Relaxed structures from a DFT study of an O vacancy holding one H in amorphous Ga-Zn oxide (Ga:Zn = 1:2)

They can include metastable forms and reference structures, such as a clean host or a free molecule. Learned potentials proposed many of the starting structures, and made any amorphous part.

A periodic cell (Ga24HO83Zn48, charge -1), relaxed in HSE06:
156
Lattice="12.67 0 0 0 12.67 0 0 0 12.67" pbc="T T T"
O 7.301 4.378 0.013
Ga 0.473 9.085 0.095
O 8.66 9.929 0.066
Zn 3.431 10.58 0.1
O 6.696 11.636 0.114
O 6.648 7.921 0.446
O 11.803 10.303 0.563
Zn 5.781 0.513 0.747
Zn 7.127 6.109 0.905
O 4.016 12.268 0.858
Zn 10.208 9.246 0.962
Zn 6.896 9.919 0.994
O 11.931 0.939 1.099
Zn 8.838 3.807 1.115
Ga 10.085 0.698 1.198
Zn 1.005 6.02 1.232
Ga 10.293 6.258 1.261
Zn 4.293 5.664 1.507
O 1.092 7.987 1.549
O 8.945 2.033 1.707
O 3.108 9.97 1.927
Zn 12.094 11.721 1.903
O 8.734 5.6 2.053
O 11.895 5.754 2.115
O 2.591 5.359 2.175
O 6.156 1.12 2.508
O 5.856 6.141 2.498
O 10.421 8.009 2.518
O 10.209 12.08 2.505
Zn 4.421 11.231 2.562
O 5.996 9.985 2.697
Ga 2.248 8.747 2.875
Ga 7.704 1.843 3.088
Zn 5.667 8.033 3.131
O 0.735 11.454 3.2
Zn 12.2 7.542 3.279
Zn 7.356 5.259 3.466
Zn 12.025 4.487 3.599
Zn 4.88 1.639 3.842
Ga 2.716 4.561 3.778
O 3.76 8.037 3.751
Zn 2.017 12.641 3.823
O 7.131 3.384 3.88
O 3.887 12.493 3.928
O 3.589 3.001 4.031
Zn 9.287 8.2 3.997
O 0.842 8.772 4.117
O 7.393 8.198 4.323
Ga 9.933 12.072 4.319
O 8.569 0.93 4.41
O 1.033 3.957 4.411
Zn 6.937 10.225 4.373
O 10.511 3.781 4.454
Ga 0.187 10.448 4.647
O 11.056 10.49 4.737
O 12.073 6.303 4.903
O 8.612 10.916 4.994
Zn 10.143 2.143 5.237
O 8.147 5.589 5.236
O 2.84 5.713 5.229
O 1.313 0.941 5.295
Zn 2.191 2.574 5.393
Ga 3.713 7.327 5.434
Zn 10.095 5.278 5.535
O 10.843 0.437 5.578
O 5.596 1.227 5.786
Zn 7.457 3.773 5.765
Zn 0.968 5.442 5.768
O 10.031 8.231 5.836
O 5.784 10.75 5.811
Zn 4.48 12.135 5.752
O 5.467 6.826 5.854
Ga 7.319 7.213 5.99
Zn 7.563 0.917 6.086
Ga 9.729 10.033 6.186
O 1.121 10.939 6.155
Zn 11.779 7.51 6.383
O 8.759 2.607 6.708
O 2.823 8.091 6.814
Ga 1.524 12.657 6.832
O 5.996 3.737 7.043
O 3.093 2.75 7.1
Ga 4.829 2.196 7.167
Zn 5.207 5.479 7.179
O 3.314 12.506 7.238
O 10.637 5.92 7.304
Zn 1.736 9.564 7.335
Zn 11.243 12.55 7.347
Ga 6.671 10.842 7.384
O 8.181 9.765 7.503
Zn 9.135 7.244 7.58
O 10.734 10.685 7.587
O 7.607 12.452 7.616
O 0.903 5.242 7.719
O 0.081 8.415 7.742
O 0.289 0.377 8.126
Zn 2.209 6.845 8.124
H 6.763 5.989 8.162
Ga 9.638 2.727 8.342
O 11.397 3.238 8.347
O 3.72 5.582 8.282
Zn 2.511 4.005 8.372
Ga 11.832 5.014 8.394
Ga 11.566 9.448 8.676
O 5.457 10.643 8.713
O 10.072 0.949 8.786
O 5.568 1.828 8.826
Zn 6.687 3.419 8.931
Zn 3.761 11.595 8.886
O 2.27 10.287 9.104
Ga 8.537 0.013 9.171
O 10.087 8.306 9.152
Ga 8.683 9.562 9.257
Zn 12.198 1.57 9.452
O 8.514 3.506 9.55
Ga 6.696 6.268 9.719
Zn 5.53 9.327 10.049
O 5.737 4.642 10.139
O 11.754 5.677 10.101
O 2.435 7.062 10.093
O 5.186 7.23 10.117
O 9.089 11.148 10.105
Ga 3.955 5.675 10.203
O 11.964 10.218 10.22
O 2.81 4.171 10.264
O 7.372 8.902 10.265
Zn 0.998 11.179 10.286
Ga 5.607 0.879 10.395
O 7.378 0.369 10.547
Zn 2.665 8.936 10.515
O 4.048 12.596 10.518
O 8.24 6.385 10.637
Zn 10.835 7.329 10.817
Zn 0.873 6.359 10.904
O 0.015 0.002 11.01
O 12.439 2.645 11.064
Zn 8.696 4.606 11.169
Zn 11.136 11.447 11.445
Zn 11.744 4.327 11.636
O 4.313 9.289 11.58
Zn 1.877 3.515 11.725
O 12.541 7.793 11.668
Zn 8.182 8.08 11.825
Ga 8.218 11.624 11.809
Zn 5.63 3.812 11.904
O 1.728 10.093 11.882
O 5.266 1.903 11.978
Zn 3.411 0.812 12.136
Zn 5.04 7.569 12.094
Ga 0.231 1.302 12.274
O 0.821 5.011 12.313
O 4.438 5.665 12.283
O 9.752 12.577 12.26
O 1.939 1.857 12.636
O 10.151 4.67 12.594
O 9.955 7.49 12.582

A periodic cell (Ga24HO83Zn48, charge +1), relaxed in r2SCAN:
156
Lattice="12.67 0 0 0 12.67 0 0 0 12.67" pbc="T T T"
O 1.97 1.974 0.019
Ga 0.467 9.115 0.04
Zn 3.381 10.663 0.092
O 6.623 11.676 0.112
O 8.651 10.051 0.247
O 6.59 7.991 0.49
O 11.802 10.335 0.564
Zn 5.735 0.594 0.748
Zn 7.118 6.168 0.914
O 3.981 12.331 0.887
Zn 8.805 3.841 1.012
O 11.956 0.986 1.103
Zn 10.23 9.323 1.095
Zn 6.847 10.051 1.129
Ga 10.11 0.75 1.187
Zn 1.009 6.058 1.221
Ga 10.28 6.272 1.263
O 1.138 8.008 1.441
Zn 4.309 5.693 1.514
O 8.935 2.081 1.655
O 3.2 9.939 1.889
Zn 12.133 11.775 1.899
O 8.717 5.594 2.053
O 11.901 5.789 2.128
O 2.601 5.403 2.181
O 6.179 1.098 2.519
O 5.883 6.139 2.512
O 10.37 7.977 2.545
O 10.232 12.104 2.484
Zn 4.416 11.251 2.584
Ga 2.268 8.725 2.79
O 5.998 9.988 2.823
Ga 7.733 1.846 3.068
O 0.818 11.461 3.144
Zn 5.663 8.018 3.19
Zn 12.15 7.517 3.361
Zn 7.353 5.227 3.477
Zn 12.035 4.475 3.578
O 3.74 7.984 3.717
Zn 2.027 0.023 3.83
Ga 2.737 4.546 3.751
Zn 4.929 1.646 3.859
O 7.131 3.366 3.892
O 3.897 12.52 3.943
Zn 9.158 7.979 3.988
O 0.863 8.73 4.045
O 3.647 3.015 4.074
Ga 9.919 12.084 4.295
O 8.597 0.906 4.382
O 10.527 3.747 4.438
O 1.054 3.967 4.39
O 7.323 8.13 4.495
Zn 6.965 10.179 4.491
Ga 0.284 10.426 4.576
O 11.142 10.469 4.623
O 12.057 6.267 4.973
O 8.657 10.881 5.057
Zn 10.223 2.107 5.241
O 1.305 0.969 5.318
O 2.941 5.612 5.309
O 8.174 5.561 5.272
Zn 2.222 2.575 5.407
Ga 3.696 7.353 5.421
Zn 10.131 5.235 5.537
O 10.855 0.378 5.6
O 5.644 1.167 5.806
Zn 7.482 3.711 5.772
Zn 0.979 5.401 5.786
O 5.397 6.666 5.812
O 9.933 8.12 5.806
Zn 4.455 12.129 5.753
O 5.722 10.696 5.88
Ga 9.954 9.937 5.982
Zn 7.618 0.874 6.078
Ga 7.21 6.993 6.095
O 1.167 10.933 6.113
Zn 11.645 7.43 6.487
Zn 4.594 5.044 6.604
O 8.784 2.537 6.685
O 2.754 8.089 6.767
Ga 1.515 12.643 6.837
O 3.202 2.91 7.048
O 5.976 3.751 6.983
Ga 4.865 2.128 7.187
Zn 1.706 9.565 7.334
O 3.333 12.605 7.267
O 10.58 5.814 7.361
H 7.645 8.677 7.442
Zn 11.204 12.464 7.382
Ga 6.543 10.925 7.461
O 10.595 10.593 7.57
O 7.653 12.385 7.615
O 0.895 5.184 7.733
O 0.05 8.398 7.739
O 7.918 9.604 7.665
Zn 8.999 6.728 8.064
Zn 2.143 6.855 8.092
O 0.279 0.253 8.166
O 3.681 5.61 8.177
Ga 9.658 2.626 8.327
O 11.422 3.137 8.334
Zn 2.499 4.002 8.438
Ga 11.837 4.916 8.426
Ga 11.547 9.435 8.688
O 10.086 0.847 8.802
O 5.615 1.905 8.852
Zn 6.704 3.55 8.851
O 5.461 10.766 8.887
Zn 3.718 11.688 8.946
O 2.274 10.324 9.069
O 10.104 8.281 9.19
Ga 8.511 12.665 9.211
Ga 8.706 9.462 9.379
Zn 12.223 1.515 9.478
O 8.509 3.368 9.526
O 8.562 6.189 9.95
Ga 6.806 6.589 9.874
O 5.891 4.902 10.006
Ga 4.026 5.761 10.03
O 5.171 7.354 10.034
O 11.769 5.663 10.098
O 2.448 7.094 10.053
Zn 5.556 9.411 10.156
O 11.924 10.342 10.162
O 8.916 11.075 10.159
Zn 0.986 11.256 10.203
O 3.007 4.176 10.283
O 7.39 8.601 10.332
Ga 5.624 0.977 10.433
Zn 2.658 8.977 10.488
O 4.047 0.031 10.552
O 7.393 0.434 10.594
Zn 10.786 7.27 10.832
Zn 0.873 6.424 10.882
O 0.06 0.049 11.048
O 12.48 2.682 11.033
Zn 8.79 4.572 11.03
Zn 11.193 11.49 11.513
O 12.486 7.845 11.602
O 4.292 9.331 11.61
Zn 2 3.614 11.745
Zn 11.792 4.337 11.652
Zn 5.645 3.954 11.803
O 1.712 10.145 11.828
Ga 8.187 11.728 11.874
O 5.299 2.04 11.985
Zn 4.947 7.617 12.147
Zn 8.191 8.323 12.087
Zn 3.392 0.886 12.157
O 9.771 12.617 12.241
Ga 0.277 1.386 12.289
O 0.867 5.066 12.286
O 4.534 5.707 12.289
O 7.375 4.557 12.495
O 10.167 4.729 12.547
O 9.875 7.514 12.575

A periodic cell (Ga24HO83Zn48, charge +1), relaxed in HSE06:
156
Lattice="12.67 0 0 0 12.67 0 0 0 12.67" pbc="T T T"
O 1.973 1.969 0.012
Ga 0.478 9.111 0.05
Zn 3.387 10.643 0.101
O 6.651 11.679 0.128
O 8.662 10.044 0.24
O 6.606 7.975 0.478
O 11.813 10.325 0.574
Zn 5.749 0.593 0.745
Zn 7.119 6.155 0.921
O 3.999 12.32 0.873
Zn 8.813 3.836 0.999
O 11.954 0.99 1.091
Zn 10.239 9.308 1.086
Zn 6.867 10.047 1.131
Ga 10.112 0.754 1.186
Zn 1.015 6.045 1.236
Ga 10.281 6.265 1.262
O 1.162 7.998 1.431
Zn 4.314 5.669 1.527
O 8.941 2.081 1.661
O 3.187 9.949 1.903
Zn 12.133 11.783 1.9
O 8.724 5.586 2.045
O 11.899 5.785 2.132
O 2.606 5.377 2.186
O 6.179 1.129 2.51
O 5.888 6.137 2.516
O 10.363 7.97 2.545
O 10.237 12.119 2.485
Zn 4.418 11.252 2.581
Ga 2.264 8.723 2.788
O 6.004 9.984 2.818
Ga 7.736 1.85 3.069
O 0.816 11.475 3.145
Zn 5.661 8.016 3.2
Zn 12.136 7.512 3.371
Zn 7.368 5.225 3.475
Zn 12.035 4.462 3.578
O 3.731 7.98 3.715
Zn 2.023 0.043 3.819
Ga 2.729 4.532 3.758
Zn 4.922 1.638 3.857
O 7.149 3.369 3.894
O 3.893 12.519 3.94
Zn 9.158 7.996 3.997
O 0.852 8.741 4.023
O 3.634 3.005 4.068
Ga 9.917 12.086 4.289
O 8.585 0.901 4.381
O 1.052 3.965 4.398
O 10.535 3.749 4.452
O 7.319 8.133 4.496
Zn 6.956 10.178 4.5
Ga 0.287 10.434 4.566
O 11.15 10.478 4.619
O 12.06 6.271 4.981
O 8.667 10.867 5.033
Zn 10.202 2.107 5.241
O 1.308 0.968 5.318
O 2.943 5.608 5.302
O 8.176 5.571 5.274
Zn 2.224 2.572 5.419
Ga 3.684 7.351 5.416
Zn 10.137 5.245 5.537
O 10.844 0.379 5.591
O 5.638 1.176 5.811
Zn 7.488 3.721 5.772
Zn 0.979 5.398 5.785
O 5.388 6.69 5.82
O 9.942 8.137 5.802
Zn 4.446 12.136 5.752
O 5.724 10.713 5.884
Ga 9.967 9.95 5.973
Zn 7.611 0.87 6.082
Ga 7.206 7.001 6.09
O 1.155 10.929 6.109
Zn 11.641 7.433 6.495
Zn 4.606 5.065 6.606
O 8.778 2.539 6.69
O 2.727 8.076 6.753
Ga 1.504 12.637 6.83
O 5.978 3.763 6.98
O 3.203 2.893 7.061
Ga 4.877 2.149 7.186
Zn 1.695 9.564 7.335
O 3.311 12.579 7.26
O 10.59 5.815 7.365
Zn 11.193 12.476 7.377
H 7.636 8.685 7.455
Ga 6.534 10.926 7.467
O 10.585 10.601 7.563
O 7.642 12.381 7.621
O 0.893 5.182 7.733
O 0.029 8.42 7.741
O 7.904 9.605 7.675
O 0.268 0.272 8.147
Zn 9.013 6.733 8.069
Zn 2.156 6.848 8.097
O 3.684 5.602 8.178
Ga 9.653 2.625 8.331
O 11.409 3.145 8.346
Zn 2.502 3.999 8.439
Ga 11.84 4.917 8.428
Ga 11.53 9.452 8.686
O 10.068 0.849 8.8
O 5.623 1.909 8.846
Zn 6.705 3.552 8.854
O 5.446 10.748 8.879
Zn 3.711 11.684 8.943
O 2.269 10.318 9.073
O 10.098 8.296 9.202
Ga 8.501 12.663 9.211
Ga 8.693 9.463 9.38
Zn 12.227 1.515 9.478
O 8.51 3.371 9.523
O 8.54 6.187 9.937
Ga 6.794 6.582 9.866
O 5.884 4.902 10.005
Ga 4.023 5.755 10.027
O 5.167 7.343 10.034
O 11.775 5.664 10.095
O 2.453 7.087 10.053
Zn 5.558 9.405 10.157
O 11.908 10.351 10.16
O 8.896 11.074 10.156
Zn 0.979 11.232 10.224
O 3.003 4.181 10.286
O 7.387 8.593 10.328
Ga 5.621 0.984 10.425
O 4.044 0.051 10.534
Zn 2.661 8.973 10.489
O 7.384 0.43 10.59
Zn 10.811 7.284 10.833
Zn 0.877 6.424 10.889
O 12.489 2.68 11.036
Zn 8.784 4.58 11.026
O 0.068 0.051 11.051
Zn 11.206 11.496 11.528
Zn 11.799 4.338 11.647
O 12.504 7.858 11.596
O 4.294 9.317 11.608
Zn 1.996 3.616 11.75
Zn 5.645 3.957 11.807
O 1.716 10.138 11.835
Ga 8.195 11.728 11.871
O 5.303 2.038 11.98
Zn 4.964 7.607 12.141
Zn 8.2 8.322 12.08
Zn 3.408 0.889 12.162
O 9.77 12.616 12.247
Ga 0.284 1.385 12.286
O 0.868 5.069 12.291
O 4.545 5.699 12.306
O 7.378 4.55 12.492
O 10.172 4.724 12.542
O 9.885 7.504 12.574

A periodic cell (Ga24HO83Zn48, charge +1), relaxed in r2SCAN:
156
Lattice="12.67 0 0 0 12.67 0 0 0 12.67" pbc="T T T"
O 7.372 4.055 0.121
Ga 0.577 9.102 0.077
O 6.711 11.782 0.056
O 8.686 10.034 0.187
Zn 3.435 10.624 0.15
O 11.894 10.326 0.545
Zn 5.748 0.656 0.652
Zn 7.146 6.005 0.73
O 6.548 8.086 0.728
O 4.025 12.344 0.797
Zn 10.294 9.32 0.989
Zn 6.846 10.127 1.015
O 12.014 0.843 1.193
Zn 8.982 3.753 1.231
Zn 1.058 6.022 1.241
Ga 10.159 0.64 1.28
Ga 10.352 6.295 1.289
O 1.256 7.974 1.44
Zn 4.33 5.599 1.476
O 9.049 1.973 1.855
O 8.783 5.602 2.01
O 2.797 10.297 2.029
Zn 12.148 11.634 1.956
O 2.64 5.327 2.185
O 11.959 5.773 2.183
O 5.936 6.024 2.401
O 6.063 1.109 2.483
O 10.512 8.071 2.526
Zn 4.351 11.378 2.536
O 10.174 11.946 2.561
Zn 5.799 8.05 2.701
O 5.901 10.185 2.682
Ga 2.3 8.768 2.804
Ga 7.632 1.788 3.057
Zn 7.418 5.192 3.357
Zn 12.196 7.47 3.384
O 3.892 8.078 3.555
O 0.319 11.317 3.57
Zn 12.057 4.497 3.682
Zn 4.766 1.586 3.803
Ga 2.812 4.588 3.814
O 7.212 3.355 3.865
Zn 9.391 8.696 3.891
O 7.438 8.271 3.997
Zn 1.819 12.364 3.964
O 3.7 12.509 3.971
O 0.973 8.575 4.119
O 3.635 3.027 4.18
Zn 6.833 10.218 4.346
Ga 9.649 12.119 4.299
O 8.343 0.775 4.432
O 1.112 4.072 4.481
O 10.567 3.73 4.565
O 8.815 10.522 4.823
Ga 0.069 10.046 4.861
O 12.023 6.262 5.023
O 8.139 5.56 5.228
O 1.196 0.912 5.327
Zn 10.225 2.065 5.275
O 3.12 5.752 5.279
Ga 3.827 7.531 5.297
O 11.111 9.181 5.262
Zn 2.121 2.521 5.385
Ga 7.379 7.236 5.537
O 10.697 0.253 5.582
Zn 10.117 5.306 5.572
Zn 7.463 3.757 5.727
Zn 4.402 12.113 5.746
O 5.512 1.197 5.768
Zn 1.072 5.535 5.812
O 5.807 10.8 5.827
O 5.581 7.01 5.874
Zn 7.431 0.984 6.149
O 9.02 7.85 6.27
O 0.942 10.847 6.271
Zn 11.654 7.567 6.416
Ga 9.47 9.704 6.417
Zn 4.798 5.343 6.58
O 8.753 2.583 6.693
O 2.848 8.156 6.698
O 5.909 3.804 6.883
Ga 1.408 12.603 6.855
Ga 4.749 2.214 7.101
O 3.026 2.781 7.107
O 3.213 12.448 7.221
O 10.602 5.941 7.387
Zn 1.725 9.53 7.426
Zn 11.142 12.404 7.39
Ga 6.582 10.883 7.465
O 10.552 10.563 7.643
O 7.647 12.42 7.572
O 0.98 5.298 7.741
O 7.98 9.702 7.673
O 0.059 8.363 7.81
O 0.161 0.299 8.149
Zn 2.351 6.905 8.072
Zn 8.996 6.878 8.127
Ga 9.754 2.702 8.247
O 3.819 5.591 8.171
O 11.474 3.257 8.297
Zn 2.545 4.052 8.418
Ga 11.903 5.048 8.4
O 5.621 1.896 8.721
Ga 11.568 9.421 8.737
O 10.05 0.961 8.795
Zn 6.493 3.612 8.777
O 5.443 10.743 8.845
Zn 3.707 11.639 8.908
H 8.665 4.687 9.001
O 2.303 10.262 9.132
Ga 8.485 0.051 9.166
O 10.087 8.305 9.304
O 8.631 3.794 9.416
Ga 8.682 9.561 9.38
Zn 12.211 1.49 9.531
Ga 7.053 6.656 9.776
O 2.573 7.079 10.03
O 5.971 4.845 10.061
O 11.818 5.697 10.118
Ga 4.18 5.758 10.053
O 5.316 7.326 10.053
Zn 5.566 9.385 10.131
O 8.995 11.196 10.141
O 11.961 10.339 10.195
Ga 5.604 0.99 10.344
O 3.029 4.233 10.27
Zn 1.049 11.199 10.292
O 7.417 8.784 10.401
O 4.026 0.055 10.452
O 7.404 0.575 10.533
Zn 2.734 8.931 10.556
Zn 1.012 6.369 10.856
Zn 10.98 7.383 10.889
O 0.139 0.032 11.072
O 12.231 2.584 11.116
Zn 8.679 4.625 11.403
O 7.86 6.371 11.453
O 0.047 7.876 11.537
Zn 11.244 11.509 11.516
Zn 11.822 4.352 11.637
O 4.36 9.3 11.676
Zn 2.132 3.638 11.783
Zn 5.699 3.896 11.823
Ga 8.272 11.735 11.841
O 5.215 2.011 11.904
O 1.8 10.144 11.861
Zn 3.359 0.863 12.075
Zn 5.147 7.579 12.111
Zn 8.222 8.221 12.132
Ga 0.248 1.366 12.337
O 0.914 5.039 12.286
O 4.62 5.667 12.269
O 9.836 12.621 12.288
O 1.953 1.979 12.64
O 10.101 7.569 12.617
O 10.242 4.691 12.652

A periodic cell (Ga24HO83Zn48, charge +1), relaxed in HSE06:
156
Lattice="12.67 0 0 0 12.67 0 0 0 12.67" pbc="T T T"
O 7.374 4.047 0.12
Ga 0.582 9.094 0.084
Zn 3.437 10.607 0.144
O 6.736 11.785 0.07
O 8.693 10.025 0.185
O 11.901 10.313 0.558
Zn 5.756 0.65 0.652
Zn 7.144 5.995 0.737
O 6.545 8.084 0.728
O 4.037 12.329 0.784
Zn 10.299 9.301 0.982
Zn 6.855 10.126 1.019
O 12.011 0.847 1.184
Zn 8.986 3.746 1.221
Ga 10.159 0.643 1.279
Zn 1.063 6.009 1.251
Ga 10.352 6.285 1.286
O 1.262 7.965 1.438
Zn 4.341 5.587 1.492
O 9.053 1.97 1.86
O 8.789 5.593 2.004
O 2.815 10.27 2.017
Zn 12.143 11.642 1.96
O 2.648 5.312 2.192
O 11.956 5.77 2.181
O 5.944 6.026 2.411
O 6.062 1.146 2.473
O 10.499 8.064 2.527
Zn 4.343 11.371 2.533
O 10.18 11.961 2.565
Zn 5.806 8.054 2.704
O 5.908 10.188 2.684
Ga 2.301 8.759 2.801
Ga 7.633 1.794 3.058
Zn 7.433 5.196 3.359
Zn 12.185 7.471 3.383
O 3.887 8.074 3.562
O 0.337 11.314 3.558
Zn 12.062 4.495 3.681
Zn 4.756 1.579 3.8
Ga 2.808 4.582 3.821
O 7.24 3.36 3.868
Zn 9.396 8.692 3.908
O 7.438 8.277 4.008
Zn 1.811 12.393 3.968
O 3.699 12.505 3.968
O 0.967 8.582 4.103
O 3.62 3.02 4.17
Zn 6.833 10.223 4.349
Ga 9.643 12.127 4.295
O 8.326 0.764 4.425
O 1.113 4.076 4.488
O 10.575 3.738 4.569
Ga 0.074 10.051 4.85
O 8.819 10.531 4.824
O 12.027 6.272 5.024
O 8.14 5.576 5.234
O 1.195 0.919 5.339
Zn 10.218 2.076 5.278
O 3.125 5.75 5.274
Ga 3.826 7.528 5.298
O 11.114 9.194 5.253
Zn 2.123 2.526 5.398
Ga 7.376 7.245 5.542
O 10.689 0.263 5.57
Zn 10.125 5.316 5.569
Zn 7.472 3.768 5.728
Zn 4.399 12.12 5.746
O 5.508 1.206 5.773
Zn 1.071 5.539 5.812
O 5.813 10.813 5.83
O 5.582 7.024 5.883
Zn 7.427 0.968 6.148
O 9.019 7.866 6.263
O 0.939 10.847 6.261
Zn 11.649 7.583 6.412
Ga 9.465 9.716 6.416
Zn 4.803 5.354 6.584
O 8.751 2.582 6.693
O 2.836 8.145 6.692
O 5.916 3.815 6.88
Ga 1.401 12.597 6.855
Ga 4.763 2.229 7.103
O 3.039 2.78 7.113
O 3.199 12.43 7.215
O 10.609 5.945 7.385
Zn 1.72 9.531 7.42
Zn 11.129 12.415 7.382
Ga 6.578 10.879 7.466
O 10.546 10.57 7.635
O 7.632 12.418 7.585
O 0.976 5.296 7.739
O 7.981 9.707 7.674
O 0.043 8.384 7.807
O 0.15 0.307 8.136
Zn 2.367 6.896 8.077
Zn 9.008 6.889 8.123
Ga 9.746 2.702 8.248
O 3.824 5.582 8.175
O 11.457 3.267 8.296
Zn 2.546 4.051 8.422
Ga 11.902 5.051 8.397
O 5.627 1.912 8.72
Ga 11.555 9.436 8.732
O 10.031 0.965 8.794
Zn 6.501 3.623 8.773
O 5.431 10.719 8.83
Zn 3.706 11.634 8.906
H 8.668 4.689 9.005
O 2.297 10.26 9.13
Ga 8.472 0.052 9.173
O 10.085 8.318 9.305
O 8.631 3.798 9.408
Ga 8.673 9.559 9.379
Zn 12.207 1.48 9.535
Ga 7.046 6.643 9.787
O 2.574 7.072 10.032
O 5.968 4.842 10.065
Ga 4.179 5.749 10.053
O 11.819 5.695 10.112
O 5.314 7.312 10.053
Zn 5.57 9.371 10.122
O 8.969 11.193 10.139
O 11.944 10.347 10.191
Ga 5.6 1.004 10.338
O 3.029 4.233 10.275
Zn 1.038 11.179 10.302
O 4.025 0.075 10.432
O 7.418 8.771 10.395
O 7.392 0.577 10.531
Zn 2.731 8.929 10.55
Zn 1.006 6.372 10.858
Zn 10.987 7.386 10.887
O 0.142 0.031 11.077
O 12.244 2.581 11.116
Zn 8.674 4.625 11.408
O 7.85 6.365 11.461
O 0.048 7.882 11.536
Zn 11.261 11.507 11.54
Zn 11.826 4.348 11.631
O 4.357 9.29 11.661
Zn 2.127 3.642 11.79
Zn 5.699 3.895 11.828
Ga 8.282 11.723 11.847
O 5.216 2.008 11.903
O 1.794 10.133 11.864
Zn 3.376 0.863 12.078
Zn 5.15 7.574 12.105
Zn 8.215 8.216 12.132
Ga 0.255 1.365 12.335
O 0.912 5.042 12.287
O 4.631 5.661 12.288
O 9.836 12.614 12.296
O 1.957 1.974 12.632
O 10.244 4.684 12.646
O 10.099 7.555 12.616

A periodic cell (Ga24HO83Zn48, charge +1), relaxed in r2SCAN:
156
Lattice="12.67 0 0 0 12.67 0 0 0 12.67" pbc="T T T"
Ga 0.505 9.049 0.126
O 8.553 10.143 0.232
Zn 3.405 10.556 0.167
O 11.83 10.298 0.563
O 7.28 12.397 0.59
Zn 5.749 0.857 0.679
O 6.517 7.797 0.688
O 4.21 12.248 0.707
Zn 7.115 5.971 0.929
Zn 10.201 9.323 0.943
Zn 8.958 3.784 1.097
Ga 10.085 0.66 1.212
O 11.962 0.859 1.177
Zn 1.027 6.004 1.17
Ga 10.275 6.337 1.253
Zn 7.157 10.728 1.444
Zn 4.309 5.526 1.548
O 1.225 7.961 1.51
O 9.016 2.036 1.794
Zn 12.086 11.668 1.947
O 2.836 10.293 2.034
O 2.57 5.255 2.119
O 8.78 5.553 2.05
O 11.903 5.775 2.082
O 5.969 1.378 2.487
O 5.872 5.957 2.531
O 10.47 8.063 2.452
Zn 4.342 11.429 2.543
O 10.11 11.964 2.504
Zn 5.805 8.039 2.728
O 5.925 10.206 2.7
Ga 2.334 8.769 2.835
Ga 7.627 1.827 3.05
Zn 12.245 7.511 3.244
Zn 7.414 5.177 3.455
O 0.355 11.393 3.517
Zn 12.024 4.48 3.556
O 3.925 8.093 3.569
Ga 2.688 4.619 3.804
Zn 4.762 1.707 3.895
O 7.3 3.354 3.967
O 7.417 8.254 4.007
Zn 9.423 8.597 3.955
Zn 1.83 12.454 3.979
O 3.719 12.574 3.969
O 0.969 8.629 4.108
O 3.572 3.103 4.205
Ga 9.6 12.136 4.256
O 8.216 0.68 4.367
Zn 6.82 10.163 4.423
O 10.577 3.712 4.511
O 1.004 4.021 4.457
Ga 0.092 10.126 4.809
O 8.798 10.534 4.805
O 11.963 6.327 4.889
O 2.803 5.896 5.142
O 11.141 9.291 5.205
Zn 10.314 2.09 5.327
O 8.188 5.603 5.254
Ga 3.802 7.443 5.306
O 1.195 0.939 5.377
Zn 2.116 2.56 5.425
O 10.668 0.244 5.544
Zn 10.168 5.327 5.461
Ga 7.396 7.26 5.616
Zn 0.95 5.554 5.749
O 5.521 1.287 5.815
Zn 7.566 3.784 5.82
O 5.576 7.059 5.84
O 5.777 10.83 5.841
Zn 4.418 12.209 5.767
Zn 7.452 0.992 6.143
O 9.135 7.93 6.087
Zn 11.736 7.645 6.285
O 0.936 10.862 6.262
Ga 9.501 9.772 6.382
O 8.819 2.517 6.696
O 2.92 8.179 6.743
Ga 1.418 12.597 6.879
O 6.055 3.893 7.016
Ga 4.851 2.403 7.135
O 3.065 2.728 7.133
Zn 5.493 5.746 7.248
O 3.203 12.346 7.237
O 10.72 5.908 7.277
Zn 1.756 9.542 7.385
Zn 11.13 12.429 7.367
Ga 6.57 10.844 7.465
O 7.975 9.646 7.643
O 7.625 12.384 7.563
O 0.982 5.28 7.7
O 10.542 10.578 7.666
O 0.053 8.376 7.764
Zn 9.206 6.885 7.898
O 7.338 6.503 8.018
Zn 2.334 6.881 8.024
O 0.153 0.263 8.165
O 3.86 5.632 8.193
Ga 9.71 2.69 8.344
O 11.472 3.202 8.306
Zn 2.572 4.078 8.33
Ga 11.916 4.993 8.374
Ga 11.545 9.393 8.709
O 10.045 0.887 8.794
O 5.682 1.954 8.753
Zn 6.791 3.568 8.874
O 5.467 10.659 8.877
Zn 3.731 11.587 8.916
O 2.304 10.223 9.146
Ga 8.489 12.638 9.145
O 10.046 8.232 9.241
Ga 8.619 9.462 9.365
Zn 12.202 1.501 9.498
O 8.619 3.588 9.501
Ga 6.885 6.556 9.808
O 2.461 7.05 10.03
O 5.93 4.852 10.055
Ga 4.054 5.71 10.103
O 11.762 5.691 10.078
Zn 5.522 9.276 10.12
O 2.967 4.176 10.222
O 5.203 7.28 10.152
O 11.965 10.183 10.242
O 8.918 11.086 10.156
Ga 5.576 1.026 10.318
Zn 1.039 11.136 10.286
O 4.044 0.03 10.445
O 7.405 8.548 10.388
O 7.335 0.401 10.53
Zn 2.718 8.887 10.549
H 8.288 6.199 10.627
Zn 0.891 6.376 10.849
Zn 10.844 7.332 10.899
O 12.247 2.551 11.111
Zn 8.74 4.601 11.136
O 0.16 12.633 11.073
Zn 11.266 11.453 11.491
Zn 11.793 4.32 11.611
Zn 2.084 3.568 11.746
O 4.343 9.263 11.692
Zn 5.652 3.94 11.81
O 12.5 7.686 11.813
Ga 8.273 11.887 11.824
O 5.217 2.06 11.871
O 1.752 10.03 11.883
Zn 3.356 0.773 12.081
O 0.887 4.985 12.237
Zn 4.975 7.512 12.191
Zn 7.977 8.395 12.247
O 9.92 12.65 12.181
Ga 0.233 1.312 12.326
O 4.486 5.6 12.298
O 10.178 4.77 12.534
O 9.763 7.564 12.547
O 1.958 1.899 12.618
O 7.401 4.338 12.599
